Relaxed structures: R-3c AlF3(10-14) on I-42d CdSnP2(110)

3 cells of AlF3(10-14) on 2 of CdSnP2(110), with [3-2-1-1] along [1-10]; the film is strained by −0.3% and −2.7% in the plane and +0.1% along its normal. The learned potential PET-MAD placed the film on the substrate, for up to three pairs of terminations. DFT then relaxed up to 6 Å on each side of the interface, with the rest of the substrate held and the rest of the film rigid, and the same atoms of each slab alone.

The strained slab of R-3c AlF3(10-14) alone (48 Al and 144 F atoms), relaxed in r2SCAN+rVV10:
192
Lattice="4.8981 6.7749 0 -9.371 6.7749 0 0 0 33.6" pbc="T T F"
F -0.559 5.253 6.806
F -4.373 5.816 6.782
F -8.389 7.485 6.842
F -2.036 9.752 6.829
F 2.014 8.224 6.875
F -5.868 10.485 6.864
Al 0.36 1.433 8.187
F 1.716 2.609 8.233
F -6.168 4.859 8.235
F -2.595 4.913 8.236
Al -4.384 4.951 8.18
Al -1.138 5.951 8.183
F 0.233 7.109 8.24
Al 2.011 7.239 8.197
F 3.8 7.169 8.209
F -4.087 9.429 8.212
Al -5.874 9.504 8.189
Al -2.63 10.469 8.184
F -0.593 2.712 9.037
F -4.343 3.364 9.04
F 2.05 5.632 9.035
F -2.077 7.234 9.037
F -5.839 7.9 9.031
F -3.568 11.753 9.04
F -0.57 5.185 9.668
F -4.376 5.927 9.657
F -8.46 7.452 9.681
F 2.029 8.173 9.696
F -2.077 9.709 9.678
F -5.855 10.438 9.685
F -2.386 3.666 10.633
Al -0.604 3.667 10.603
F 1.178 3.735 10.611
Al 2.572 4.857 10.608
F 4.008 5.925 10.629
F -6.699 5.99 10.61
Al -5.31 7.114 10.599
F -3.875 8.18 10.627
Al -2.093 8.185 10.605
F -0.311 8.247 10.612
Al 1.082 9.369 10.613
Al -3.582 12.703 10.608
F -0.585 2.16 11.57
F -4.713 3.81 11.568
F 1.675 6.07 11.566
F -2.071 6.672 11.564
F -6.208 8.32 11.571
F -3.561 11.191 11.566
F -0.626 4.66 12.128
F -4.755 6.297 12.124
F -8.502 6.917 12.134
F 1.636 8.564 12.141
F -2.117 9.176 12.13
F -6.25 10.822 12.139
Al -0.035 1.379 13.098
F 1.381 2.462 13.109
F -6.499 4.72 13.109
Al -4.719 4.768 13.098
F -2.94 4.812 13.085
Al -1.526 5.896 13.098
F -0.11 6.978 13.109
Al 1.67 7.026 13.098
F 3.449 7.07 13.085
Al -6.21 9.285 13.098
F -4.431 9.329 13.085
Al -3.017 10.413 13.098
F -0.914 2.598 14.091
F 1.712 5.525 14.091
F -2.405 7.115 14.091
F -6.168 7.783 14.091
F 0.221 10.041 14.091
F -3.896 11.632 14.091
F -0.956 5.097 14.606
F -4.718 5.758 14.605
F -8.836 7.355 14.606
F 1.671 8.016 14.605
F -2.447 9.614 14.606
F -6.209 10.275 14.605
F -2.691 3.544 15.607
Al -0.911 3.592 15.596
F 0.868 3.636 15.584
Al 2.282 4.72 15.596
F 3.698 5.803 15.607
F -7.012 5.895 15.584
Al -5.598 6.979 15.596
F -4.182 8.061 15.607
Al -2.402 8.109 15.596
F -0.623 8.153 15.584
Al 0.791 9.237 15.596
Al -3.893 12.625 15.596
F -0.869 2.091 16.589
F -4.985 3.681 16.589
F 1.404 5.939 16.589
F -2.36 6.607 16.589
F -6.476 8.198 16.589
F -3.851 11.124 16.589
F -0.909 4.582 17.103
F -5.028 6.18 17.104
F -8.789 6.841 17.103
F 1.362 8.438 17.104
F -2.4 9.099 17.103
F -6.519 10.696 17.104
Al -0.298 1.286 18.094
F 1.118 2.369 18.105
Al -4.983 4.675 18.094
F -3.203 4.719 18.082
Al -1.789 5.803 18.094
F -0.373 6.885 18.105
Al 1.406 6.933 18.094
F 3.186 6.977 18.082
Al -6.474 9.191 18.094
F -4.694 9.236 18.082
Al -3.28 10.32 18.094
F -1.864 11.402 18.105
F -1.177 2.505 19.087
F 1.449 5.432 19.087
F -2.668 7.022 19.087
F -6.432 7.69 19.087
F -0.042 9.948 19.087
F -4.159 11.539 19.087
F 0.272 0.487 19.602
F -1.219 5.004 19.602
F -4.981 5.665 19.601
F 1.408 7.923 19.601
F -2.71 9.521 19.602
F -6.472 10.181 19.601
F -2.954 3.451 20.603
Al -1.174 3.499 20.592
F 0.605 3.543 20.58
Al 2.019 4.627 20.593
F 3.435 5.71 20.603
F -7.275 5.801 20.58
Al -5.861 6.886 20.593
F -4.445 7.968 20.603
Al -2.665 8.016 20.592
F -0.886 8.06 20.58
Al 0.528 9.144 20.593
Al -4.156 12.533 20.592
F -1.113 1.968 21.57
F 1.11 5.84 21.592
F -2.604 6.485 21.57
F -6.77 8.098 21.592
F -0.381 10.356 21.592
F -4.095 11.001 21.57
F 2.576 3.828 22.122
F -1.19 4.448 22.138
F -5.305 6.087 22.122
F -9.07 6.706 22.138
F 1.085 8.345 22.122
F -2.681 8.965 22.138
Al -0.592 1.15 23.102
F 0.8 2.264 23.099
Al -5.303 4.582 23.098
F -3.526 4.607 23.054
Al -2.083 5.667 23.102
F -0.691 6.781 23.099
Al 1.086 6.84 23.098
F 2.863 6.865 23.054
Al -6.794 9.099 23.098
F -5.017 9.124 23.054
Al -3.574 10.183 23.102
F -2.182 11.297 23.099
F -1.541 2.326 24.045
F -3.032 6.843 24.045
F -4.523 11.359 24.045
F 1.052 5.353 24.059
F -6.828 7.612 24.059
F -0.439 9.87 24.059
F -0.076 0.392 24.673
F -1.567 4.909 24.673
F -5.302 5.529 24.654
F 1.087 7.787 24.654
F -3.058 9.425 24.673
F -6.793 10.045 24.654
F -3.313 3.374 25.425
F 0.248 3.426 25.402
F 3.076 5.633 25.425
F -7.632 5.684 25.402
F -4.804 7.891 25.425
F -1.243 7.942 25.402
Al -1.527 3.326 25.523
Al 1.65 4.541 25.529
Al -6.23 6.799 25.529
Al -3.018 7.843 25.523
Al 0.159 9.058 25.529
Al -4.509 12.359 25.523
F -1.545 2.554 26.968
F -3.036 7.071 26.968
F -4.527 11.588 26.968
F 1.232 4.994 27.051
F -6.648 7.253 27.051
F -0.259 9.511 27.051
